Relaxed structures from a DFT study of C2H6 adsorbed on TiN(111), with a full layer of NH in the places of the next N

They can include metastable forms and reference structures, such as a clean host or a free molecule. Learned potentials proposed many of the starting structures, and made any amorphous part.

A slab (C2H18N48O12Ti48), relaxed in r2SCAN+rVV10 with the first 48 atoms held:
128
Lattice="10.3475 0 0 -5.1737 8.9612 0 0 0 31" pbc="T T F"
O 1.725 0 5
O 6.898 0 5
O -0.862 1.494 5
O 4.311 1.494 5
O 1.725 2.987 5
O 6.898 2.987 5
O -0.862 4.481 5
O 4.311 4.481 5
O -3.449 5.974 5
O 1.725 5.974 5
O -0.862 7.468 5
O 4.311 7.468 5
Ti 3.449 0 5.95
Ti 8.623 0 5.95
Ti 0.862 1.494 5.95
Ti 6.036 1.494 5.95
Ti -1.725 2.987 5.95
Ti 3.449 2.987 5.95
Ti 0.862 4.481 5.95
Ti 6.036 4.481 5.95
Ti -1.725 5.974 5.95
Ti 3.449 5.974 5.95
Ti -4.311 7.468 5.95
Ti 0.862 7.468 5.95
N 0 0 7.17
N 5.174 0 7.17
N 2.587 1.494 7.17
N 7.761 1.494 7.17
N 0 2.987 7.17
N 5.174 2.987 7.17
N -2.587 4.481 7.17
N 2.587 4.481 7.17
N 0 5.974 7.17
N 5.174 5.974 7.17
N -2.587 7.468 7.17
N 2.587 7.468 7.17
Ti 1.725 0 8.389
Ti 6.898 0 8.389
Ti -0.862 1.494 8.389
Ti 4.311 1.494 8.389
Ti 1.725 2.987 8.389
Ti 6.898 2.987 8.389
Ti -0.862 4.481 8.389
Ti 4.311 4.481 8.389
Ti -3.449 5.974 8.389
Ti 1.725 5.974 8.389
Ti -0.862 7.468 8.389
Ti 4.311 7.468 8.389
N 3.449 0 9.611
N 8.623 0 9.611
N 0.862 1.494 9.611
N 6.036 1.494 9.61
N -1.724 2.987 9.61
N 3.449 2.987 9.61
N 0.863 4.481 9.61
N 6.036 4.481 9.611
N -1.725 5.974 9.611
N 3.45 5.974 9.611
N -4.312 7.468 9.611
N 0.862 7.468 9.61
Ti 0.001 0 10.837
Ti 5.174 0.001 10.834
Ti 2.587 1.495 10.835
Ti 7.761 1.495 10.835
Ti 0 2.989 10.835
Ti 5.174 2.987 10.834
Ti -2.586 4.481 10.835
Ti 2.587 4.481 10.834
Ti 0 5.975 10.834
Ti 5.175 5.975 10.837
Ti -2.586 7.468 10.835
Ti 2.587 7.469 10.836
N -0.862 7.468 12.05
N 1.724 -0.001 12.053
N 6.898 0.001 12.051
N -0.863 1.494 12.051
N 4.312 1.494 12.051
N 1.725 2.988 12.051
N 6.899 2.987 12.051
N -0.862 4.481 12.051
N 4.311 4.481 12.051
N -3.449 5.975 12.053
N 1.724 5.974 12.051
N 4.312 7.468 12.054
Ti 3.45 0.005 13.282
Ti 8.625 0.003 13.286
Ti 0.866 1.499 13.282
Ti 6.038 1.496 13.284
Ti -1.722 2.989 13.285
Ti 3.452 2.992 13.285
Ti 0.864 4.485 13.284
Ti 6.04 4.482 13.282
Ti -1.723 5.976 13.282
Ti 3.451 5.979 13.285
Ti -4.309 7.471 13.293
Ti 0.861 7.471 13.283
N 0 0.003 14.355
N 5.173 0 14.356
N 2.587 1.495 14.355
N 7.761 1.493 14.358
N 0.001 2.988 14.356
N 5.175 2.988 14.356
N -2.586 4.481 14.356
N 2.587 4.483 14.357
N -0.001 5.976 14.356
N 5.173 5.973 14.355
N -2.585 7.469 14.357
N 2.584 7.468 14.351
H -0.002 0.019 15.369
H 2.582 1.482 15.37
H 7.75 1.489 15.372
H -0.004 2.979 15.37
H 5.171 2.977 15.37
H 2.577 4.468 15.372
H 7.755 4.474 15.37
H 5.164 5.934 15.368
H -0.004 5.965 15.37
H -2.545 7.461 15.37
H 2.571 7.457 15.364
H -0.005 8.952 15.37
H -4.29 7.433 16.735
H 3.738 8.347 17.144
H 3.724 6.588 17.195
C 4.111 7.48 17.694
C 5.634 7.469 17.741
H -4.324 8.363 18.233
H 6.008 6.602 18.29
H 3.68 7.513 18.696

A slab (C2H18N48O12Ti48), relaxed in r2SCAN+rVV10 with the first 48 atoms held:
128
Lattice="10.3475 0 0 -5.1737 8.9612 0 0 0 31" pbc="T T F"
O 1.725 0 5
O 6.898 0 5
O -0.862 1.494 5
O 4.311 1.494 5
O 1.725 2.987 5
O 6.898 2.987 5
O -0.862 4.481 5
O 4.311 4.481 5
O -3.449 5.974 5
O 1.725 5.974 5
O -0.862 7.468 5
O 4.311 7.468 5
Ti 3.449 0 5.95
Ti 8.623 0 5.95
Ti 0.862 1.494 5.95
Ti 6.036 1.494 5.95
Ti -1.725 2.987 5.95
Ti 3.449 2.987 5.95
Ti 0.862 4.481 5.95
Ti 6.036 4.481 5.95
Ti -1.725 5.974 5.95
Ti 3.449 5.974 5.95
Ti -4.311 7.468 5.95
Ti 0.862 7.468 5.95
N 0 0 7.17
N 5.174 0 7.17
N 2.587 1.494 7.17
N 7.761 1.494 7.17
N 0 2.987 7.17
N 5.174 2.987 7.17
N -2.587 4.481 7.17
N 2.587 4.481 7.17
N 0 5.974 7.17
N 5.174 5.974 7.17
N -2.587 7.468 7.17
N 2.587 7.468 7.17
Ti 1.725 0 8.389
Ti 6.898 0 8.389
Ti -0.862 1.494 8.389
Ti 4.311 1.494 8.389
Ti 1.725 2.987 8.389
Ti 6.898 2.987 8.389
Ti -0.862 4.481 8.389
Ti 4.311 4.481 8.389
Ti -3.449 5.974 8.389
Ti 1.725 5.974 8.389
Ti -0.862 7.468 8.389
Ti 4.311 7.468 8.389
N 3.449 0 9.611
N 8.623 0 9.61
N 0.862 1.494 9.61
N 6.036 1.494 9.611
N -1.725 2.988 9.611
N 3.449 2.987 9.611
N 0.862 4.481 9.61
N 6.036 4.481 9.611
N -1.725 5.974 9.611
N 3.449 5.974 9.611
N -4.311 7.468 9.611
N 0.862 7.468 9.611
Ti 0 0.002 10.834
Ti 5.173 0.001 10.835
Ti 2.587 1.494 10.834
Ti 7.761 1.494 10.836
Ti 0.001 2.988 10.834
Ti 5.175 2.988 10.836
Ti -2.587 4.482 10.837
Ti 2.586 4.482 10.834
Ti 0.001 5.975 10.835
Ti 5.174 5.975 10.835
Ti -2.586 7.468 10.836
Ti 2.587 7.468 10.834
N 1.725 0.001 12.051
N 6.898 0 12.052
N -0.862 1.494 12.051
N 4.312 1.493 12.051
N 1.724 2.988 12.051
N 6.897 2.988 12.054
N -0.862 4.481 12.051
N 4.312 4.481 12.051
N -3.45 5.974 12.053
N 1.724 5.974 12.051
N -0.862 7.468 12.052
N 4.311 7.468 12.05
Ti 3.451 0.005 13.285
Ti 8.626 0.001 13.283
Ti 0.863 1.496 13.284
Ti 6.039 1.498 13.289
Ti -1.723 2.99 13.282
Ti 3.448 2.991 13.279
Ti 0.863 4.484 13.285
Ti 6.039 4.485 13.292
Ti -1.722 5.98 13.284
Ti 3.45 5.976 13.282
Ti -4.308 7.471 13.283
Ti 0.865 7.472 13.284
N 0 0 14.356
N 5.174 0.002 14.358
N 2.587 1.495 14.355
N 7.763 1.493 14.353
N -0.001 2.988 14.357
N 5.171 2.987 14.353
N -2.585 4.481 14.357
N 2.587 4.481 14.355
N 0 5.975 14.357
N 5.173 5.976 14.357
N -2.586 7.469 14.356
N 2.588 7.468 14.355
H 2.58 1.488 15.37
H 7.772 1.484 15.366
H -0.003 2.977 15.371
H 5.13 2.98 15.365
H -2.56 4.468 15.371
H 2.583 4.472 15.37
H -0.003 5.967 15.371
H 5.144 5.995 15.371
H -2.594 7.459 15.37
H 2.582 7.459 15.37
H -0.009 8.942 15.372
H 5.168 8.952 15.37
H 6.033 4.456 16.781
H 6.259 1.939 16.983
H 7.727 2.744 17.526
C 6.664 2.613 17.742
C 5.933 3.949 17.744
H 4.865 3.819 17.936
H 6.326 4.617 18.513
H 6.583 2.112 18.708

A slab (C2H18N48O12Ti48), relaxed in r2SCAN+rVV10 with the first 48 atoms held:
128
Lattice="10.3475 0 0 -5.1737 8.9612 0 0 0 31" pbc="T T F"
O 1.725 0 5
O 6.898 0 5
O -0.862 1.494 5
O 4.311 1.494 5
O 1.725 2.987 5
O 6.898 2.987 5
O -0.862 4.481 5
O 4.311 4.481 5
O -3.449 5.974 5
O 1.725 5.974 5
O -0.862 7.468 5
O 4.311 7.468 5
Ti 3.449 0 5.95
Ti 8.623 0 5.95
Ti 0.862 1.494 5.95
Ti 6.036 1.494 5.95
Ti -1.725 2.987 5.95
Ti 3.449 2.987 5.95
Ti 0.862 4.481 5.95
Ti 6.036 4.481 5.95
Ti -1.725 5.974 5.95
Ti 3.449 5.974 5.95
Ti -4.311 7.468 5.95
Ti 0.862 7.468 5.95
N 0 0 7.17
N 5.174 0 7.17
N 2.587 1.494 7.17
N 7.761 1.494 7.17
N 0 2.987 7.17
N 5.174 2.987 7.17
N -2.587 4.481 7.17
N 2.587 4.481 7.17
N 0 5.974 7.17
N 5.174 5.974 7.17
N -2.587 7.468 7.17
N 2.587 7.468 7.17
Ti 1.725 0 8.389
Ti 6.898 0 8.389
Ti -0.862 1.494 8.389
Ti 4.311 1.494 8.389
Ti 1.725 2.987 8.389
Ti 6.898 2.987 8.389
Ti -0.862 4.481 8.389
Ti 4.311 4.481 8.389
Ti -3.449 5.974 8.389
Ti 1.725 5.974 8.389
Ti -0.862 7.468 8.389
Ti 4.311 7.468 8.389
N 3.449 0 9.611
N 8.623 0 9.611
N 0.862 1.494 9.611
N 6.036 1.494 9.61
N -1.724 2.987 9.611
N 3.449 2.987 9.611
N 0.863 4.481 9.611
N 6.036 4.481 9.61
N -1.724 5.974 9.611
N 3.449 5.975 9.611
N -4.311 7.468 9.611
N 0.862 7.468 9.611
Ti 0 0.001 10.836
Ti 5.176 0.001 10.834
Ti 2.587 1.494 10.837
Ti 7.76 1.494 10.834
Ti 0 2.989 10.836
Ti 5.176 2.988 10.834
Ti -2.587 4.481 10.834
Ti 2.587 4.482 10.836
Ti 0 5.975 10.835
Ti 5.174 5.975 10.834
Ti -2.586 7.468 10.835
Ti 2.587 7.469 10.834
N 4.313 1.494 12.05
N 1.724 0 12.053
N 6.898 0 12.051
N -0.862 1.494 12.051
N 1.724 2.988 12.054
N 6.898 2.987 12.051
N -0.862 4.481 12.052
N 4.312 4.481 12.05
N -3.449 5.974 12.052
N 1.724 5.974 12.052
N -0.862 7.468 12.052
N 4.312 7.468 12.051
Ti 3.452 0.001 13.283
Ti 8.622 0.005 13.282
Ti 0.866 1.497 13.292
Ti 6.036 1.498 13.285
Ti -1.725 2.99 13.28
Ti 3.452 2.993 13.28
Ti 0.866 4.483 13.289
Ti 6.038 4.485 13.284
Ti -1.721 5.975 13.284
Ti 3.452 5.981 13.281
Ti -4.309 7.472 13.286
Ti 0.864 7.47 13.284
N 2.591 1.494 14.348
N 5.173 0.001 14.357
N 10.346 0.001 14.354
N 7.761 1.495 14.356
N -0.001 2.987 14.357
N 5.173 2.988 14.357
N -2.587 4.481 14.356
N 2.589 4.482 14.356
N 0 5.975 14.358
N 5.174 5.976 14.357
N -2.586 7.468 14.356
N 2.588 7.469 14.355
H 2.625 1.498 15.36
H 7.751 1.484 15.37
H -0.045 2.973 15.371
H 5.165 2.981 15.371
H 2.607 4.492 15.37
H 7.753 4.468 15.37
H -0.005 5.963 15.372
H 5.168 5.966 15.371
H -2.584 7.441 15.37
H 2.581 7.458 15.37
H -0.005 8.949 15.371
H 5.146 8.95 15.368
H 1.682 2.872 16.806
H 1.601 0.34 16.907
H 0.172 1.04 17.659
C 1.258 0.957 17.741
C 1.918 2.329 17.725
H 3.007 2.248 17.783
H 1.588 2.94 18.567
H 1.479 0.418 18.664

A slab (C2H18N48O12Ti48), relaxed in rev-vdW-DF2 with the first 48 atoms held:
128
Lattice="10.362 0 0 -5.181 8.9737 0 0 0 31.0434" pbc="T T F"
O 1.727 0 5.007
O 6.908 0 5.007
O -0.863 1.496 5.007
O 4.317 1.496 5.007
O 1.727 2.991 5.007
O 6.908 2.991 5.007
O -0.863 4.487 5.007
O 4.317 4.487 5.007
O -3.454 5.982 5.007
O 1.727 5.982 5.007
O -0.863 7.479 5.007
O 4.317 7.479 5.007
Ti 3.454 0 5.958
Ti 8.635 0 5.958
Ti 0.863 1.496 5.958
Ti 6.045 1.496 5.958
Ti -1.727 2.991 5.958
Ti 3.454 2.991 5.958
Ti 0.863 4.487 5.958
Ti 6.045 4.487 5.958
Ti -1.727 5.982 5.958
Ti 3.454 5.982 5.958
Ti -4.317 7.479 5.958
Ti 0.863 7.479 5.958
N 0 0 7.18
N 5.181 0 7.18
N 2.591 1.496 7.18
N 7.772 1.496 7.18
N 0 2.991 7.18
N 5.181 2.991 7.18
N -2.591 4.487 7.18
N 2.591 4.487 7.18
N 0 5.982 7.18
N 5.181 5.982 7.18
N -2.591 7.479 7.18
N 2.591 7.479 7.18
Ti 1.727 0 8.401
Ti 6.908 0 8.401
Ti -0.863 1.496 8.401
Ti 4.317 1.496 8.401
Ti 1.727 2.991 8.401
Ti 6.908 2.991 8.401
Ti -0.863 4.487 8.401
Ti 4.317 4.487 8.401
Ti -3.454 5.982 8.401
Ti 1.727 5.982 8.401
Ti -0.863 7.479 8.401
Ti 4.317 7.479 8.401
N 3.454 0.001 9.624
N 8.635 0.001 9.624
N 0.864 1.496 9.624
N 6.044 1.496 9.624
N -1.727 2.992 9.623
N 3.454 2.992 9.624
N 0.864 4.487 9.624
N 6.045 4.487 9.623
N -1.727 5.983 9.624
N 3.454 5.983 9.624
N -4.317 7.479 9.624
N 0.863 7.479 9.623
Ti -2.59 4.488 10.85
Ti 0.001 5.984 10.85
Ti 2.59 7.479 10.85
Ti 0.001 0.001 10.853
Ti 5.183 0.002 10.851
Ti 2.591 1.497 10.853
Ti 7.772 1.497 10.85
Ti 0 2.993 10.851
Ti 5.182 2.993 10.85
Ti 2.591 4.489 10.851
Ti 5.181 5.983 10.85
Ti -2.59 7.48 10.852
N 1.727 0.001 12.07
N 6.907 0.001 12.067
N -0.863 1.496 12.068
N 4.318 1.496 12.068
N 1.727 2.992 12.068
N 6.908 2.992 12.067
N -0.863 4.487 12.066
N 4.318 4.488 12.068
N -3.454 5.983 12.067
N 1.727 5.984 12.067
N -0.863 7.479 12.067
N 4.318 7.478 12.067
Ti 3.454 0.002 13.302
Ti 8.633 0.004 13.297
Ti 0.865 1.498 13.305
Ti 6.043 1.499 13.299
Ti -1.726 2.993 13.299
Ti 3.456 2.997 13.297
Ti 0.867 4.49 13.299
Ti 6.047 4.491 13.3
Ti -1.723 5.982 13.295
Ti 3.457 5.988 13.299
Ti -4.314 7.481 13.301
Ti 0.864 7.481 13.3
N 5.18 0.001 14.384
N 10.36 0.001 14.379
N 2.591 1.499 14.38
N 7.772 1.496 14.382
N 0 2.993 14.379
N 5.18 2.992 14.382
N -2.59 4.488 14.382
N 2.591 4.488 14.382
N 0 5.983 14.382
N 5.182 5.984 14.383
N -2.59 7.477 14.381
N 2.591 7.48 14.382
H 2.608 1.508 15.403
H 7.757 1.49 15.405
H -0.008 2.993 15.402
H 5.177 2.986 15.406
H 2.59 4.488 15.406
H 7.769 4.479 15.405
H -0.005 5.973 15.405
H 5.179 5.976 15.407
H -2.575 7.435 15.403
H 2.583 7.472 15.406
H -0.004 8.966 15.407
H 5.149 8.952 15.401
H -3.456 8.946 16.823
H -0.232 1.529 17.29
H 1.3 2.421 17.348
C 1.489 0.302 17.845
C 0.72 1.623 17.836
H -4.275 8.476 18.326
H 2.438 0.395 18.393
H 0.485 1.96 18.857

A slab (C2H18N48O12Ti48), relaxed in vdW-DF2 with the first 48 atoms held:
128
Lattice="10.6041 0 0 -5.3021 9.1834 0 0 0 31.7688" pbc="T T F"
O 1.768 0 5.124
O 7.069 0 5.124
O -0.883 1.531 5.124
O 4.418 1.531 5.124
O 1.768 3.061 5.124
O 7.069 3.061 5.124
O -0.883 4.592 5.124
O 4.418 4.592 5.124
O -3.535 6.122 5.124
O 1.768 6.122 5.124
O -0.883 7.653 5.124
O 4.418 7.653 5.124
Ti 3.534 0 6.098
Ti 8.837 0 6.098
Ti 0.883 1.531 6.098
Ti 6.186 1.531 6.098
Ti -1.768 3.061 6.098
Ti 3.534 3.061 6.098
Ti 0.883 4.592 6.098
Ti 6.186 4.592 6.098
Ti -1.768 6.122 6.098
Ti 3.534 6.122 6.098
Ti -4.418 7.653 6.098
Ti 0.883 7.653 6.098
N 0 0 7.348
N 5.302 0 7.348
N 2.651 1.531 7.348
N 7.953 1.531 7.348
N 0 3.061 7.348
N 5.302 3.061 7.348
N -2.651 4.592 7.348
N 2.651 4.592 7.348
N 0 6.122 7.348
N 5.302 6.122 7.348
N -2.651 7.653 7.348
N 2.651 7.653 7.348
Ti 1.768 0 8.597
Ti 7.069 0 8.597
Ti -0.883 1.531 8.597
Ti 4.418 1.531 8.597
Ti 1.768 3.061 8.597
Ti 7.069 3.061 8.597
Ti -0.883 4.592 8.597
Ti 4.418 4.592 8.597
Ti -3.535 6.122 8.597
Ti 1.768 6.122 8.597
Ti -0.883 7.653 8.597
Ti 4.418 7.653 8.597
N 3.535 0.001 9.848
N 8.837 0.001 9.847
N 0.884 1.531 9.848
N 6.186 1.531 9.847
N -1.767 3.062 9.847
N 3.535 3.062 9.848
N 0.884 4.592 9.847
N 6.186 4.592 9.847
N -1.767 6.123 9.847
N 3.535 6.123 9.847
N -4.418 7.653 9.848
N 0.884 7.653 9.847
Ti 0.001 0.001 11.105
Ti 5.304 0.002 11.103
Ti 2.652 1.532 11.105
Ti 7.953 1.532 11.102
Ti 0 3.063 11.104
Ti 5.303 3.063 11.102
Ti -2.651 4.593 11.102
Ti 2.652 4.594 11.103
Ti 0.001 6.124 11.102
Ti 5.302 6.123 11.103
Ti -2.65 7.654 11.104
Ti 2.651 7.654 11.102
N 1.767 0 12.348
N 7.069 0 12.346
N -0.884 1.531 12.346
N 4.419 1.531 12.346
N 1.767 3.062 12.346
N 7.069 3.062 12.346
N -0.884 4.592 12.345
N 4.419 4.592 12.346
N -3.535 6.122 12.346
N 1.767 6.123 12.346
N -0.883 7.653 12.346
N 4.418 7.652 12.346
Ti 3.536 0.002 13.615
Ti 8.836 0.004 13.612
Ti 0.886 1.534 13.619
Ti 6.185 1.534 13.615
Ti -1.766 3.063 13.614
Ti 3.537 3.067 13.612
Ti 0.887 4.595 13.614
Ti 6.188 4.596 13.615
Ti -1.764 6.122 13.611
Ti 3.538 6.128 13.615
Ti -4.415 7.656 13.616
Ti 0.885 7.656 13.615
N 5.301 0 14.696
N 10.602 0 14.693
N 2.653 1.533 14.692
N 7.953 1.531 14.695
N 0 3.063 14.692
N 5.302 3.062 14.695
N -2.65 4.592 14.695
N 2.651 4.592 14.695
N 0 6.122 14.695
N 5.303 6.124 14.696
N -2.65 7.652 14.694
N 2.651 7.654 14.695
H 2.669 1.538 15.711
H 7.945 1.527 15.714
H -0.007 3.064 15.711
H 5.3 3.059 15.715
H 2.651 4.593 15.714
H 7.952 4.587 15.714
H -0.003 6.117 15.714
H 5.301 6.118 15.716
H -2.64 7.626 15.712
H 2.647 7.65 15.715
H -0.003 9.178 15.716
H 5.279 9.169 15.711
H -3.514 9.142 17.223
H 1.391 2.437 17.633
H -0.139 1.559 17.657
C 1.587 0.34 18.227
C 0.82 1.675 18.171
H 2.546 0.457 18.738
H -4.286 8.762 18.764
H 0.616 2.057 19.174
